Relaxed structures: Fm-3m Au(100) on Fm-3m VN(100)

1 cell of Au(100) on 1 of VN(100), with [01-1] along [011]; the film is strained by −0.3% and −0.3% in the plane and +0.5% along its normal. The learned potential PET-MAD placed the film on the substrate, for up to three pairs of terminations. DFT then relaxed up to 6 Å on each side of the interface, with the rest of the substrate held and the rest of the film rigid, and the same atoms of each slab alone.

The interface (Au6N6V6), relaxed in r2SCAN+rVV10:
18
Lattice="2.8987 0 0 0 2.8987 0 0 0 38.4" pbc="T T F"
N 0.005 0.003 7.507
V 1.45 1.45 7.756
V 0.002 2.895 9.557
N 1.453 1.447 9.668
N 0 0 11.703
V 1.449 1.449 11.703
N 1.452 1.442 13.75
V 0.007 2.883 13.711
N 0.004 0.006 15.813
V 1.452 1.456 15.869
V 0.003 0.011 17.784
N 1.454 1.453 17.888
Au 0.067 2.812 20.544
Au 1.524 1.349 22.6
Au 0.08 2.788 24.653
Au 1.533 1.33 26.715
Au 0.077 2.768 28.794
Au 1.529 1.32 30.843

The strained slab of Fm-3m Au(100) alone (Au6), relaxed in r2SCAN+rVV10:
6
Lattice="2.8987 0 0 0 2.8987 0 0 0 24" pbc="T T F"
Au 0.172 2.64 6.924
Au 1.62 1.191 8.932
Au 0.171 2.641 10.971
Au 1.62 1.192 13.035
Au 0.165 2.631 15.114
Au 1.616 1.183 17.164
